Relaxed point defects in Sm5K3S22SbSr16As (P1)

Each is one defect in a periodic cell, named by the atoms that it adds and removes. Nearby atoms may have rearranged, and its site needn't be the most stable one. Unless it was free, the lattice is the bulk crystal's, which may come from another functional.

One S vacancy (As2K6S43Sb2Sm10Sr32, net moment 1 μB), relaxed in r2SCAN+rVV10:
95
Lattice="-4.2819 14.0786 0.0182 12.7814 -8.9678 10.8579 -4.296 37.1008 -10.8495" pbc="T T T"
Sr -6.436 44.144 -10.833
Sm -8.48 51.024 -10.766
Sr -4.289 33.221 -9.022
Sr -6.475 40.305 -8.967
S -4.263 38.343 -8.291
S -2.289 31.226 -8.086
Sm -4.288 29.426 -7.23
Sr -6.422 36.475 -7.211
Sr -2.155 36.457 -7.211
Sr -4.329 43.5 -7.217
S -2.292 27.606 -6.359
S -2.069 41.62 -6.443
S -4.298 34.553 -6.312
S -0.028 34.618 -6.177
Sr -4.282 25.581 -5.41
K -0.033 25.578 -5.417
Sr -2.159 32.62 -5.436
Sr 2.094 32.603 -5.411
Sr -0.038 39.639 -5.406
S -4.293 30.631 -4.695
S -2.252 23.558 -4.472
S -0.053 30.741 -4.452
S -2.053 37.625 -4.453
Sr 2.1 28.726 -3.705
Sm -4.277 21.813 -3.637
Sr 0.003 21.755 -3.62
Sr -2.172 28.789 -3.598
Sm -0.03 35.828 -3.606
S -2.288 19.945 -2.775
S -1.985 33.978 -2.751
S 1.919 33.968 -2.751
S -4.285 26.848 -2.711
S -0.024 40.915 -2.691
S -0.042 26.918 -2.556
K 0.11 18.005 -1.85
Sm -4.166 18.15 -1.875
K 4.35 32.137 -1.867
Sr -2.131 10.87 -1.816
Sr -2.153 24.947 -1.794
Sr 2.096 24.938 -1.802
Sm -0.054 32.029 -1.768
Sr 2.082 38.992 -1.793
S -0.009 8.895 -1.08
S 4.229 22.955 -1.069
S 2.308 15.94 -0.897
Sb -2.256 16.039 -0.887
S -0.023 23.011 -0.903
Sb 2.125 30.107 -0.87
S 4.224 37.08 -0.9
Sr 2.137 7.065 0.019
Sr 0.066 14.042 0.009
Sr 2.102 21.095 0.022
Sm -0.04 28.126 0.019
Sr 2.091 35.182 0.019
Sr 4.207 27.967 0.088
As 0.009 5.017 0.828
S -2.237 12.21 0.894
S 2.241 12.244 0.885
As 4.276 19.093 0.871
S 1.957 26.278 0.897
S 6.492 26.296 0.895
S -0.105 19.202 1.12
S 4.16 33.268 1.123
Sm 2.079 3.246 1.834
K 0 10.202 1.828
Sr 4.236 10.211 1.824
Sr 2.074 17.249 1.828
Sm 6.326 17.311 1.849
K 4.221 24.254 1.83
S 4.294 15.322 2.584
S 4.19 1.318 2.708
S 8.45 15.368 2.717
S 2.237 8.198 2.802
S 6.24 8.191 2.765
S 6.483 22.266 2.795
Sm 4.25 6.389 3.621
Sr 2.111 13.446 3.633
Sr 6.357 13.42 3.626
Sr 4.208 20.467 3.632
S 6.472 18.591 4.417
S 6.247 4.579 4.511
S 4.228 11.517 4.547
S 8.512 11.591 4.673
K 8.495 2.544 5.437
Sr 6.371 9.597 5.399
Sr 6.366 23.654 5.427
S 4.265 7.596 6.17
S 6.275 0.514 6.384
S 8.471 7.733 6.42
S 6.472 14.596 6.396
Sr 10.629 5.696 7.144
Sr 8.507 -1.289 7.234
Sr 6.359 5.737 7.221
S 6.568 10.967 8.085
S 8.473 3.897 8.325
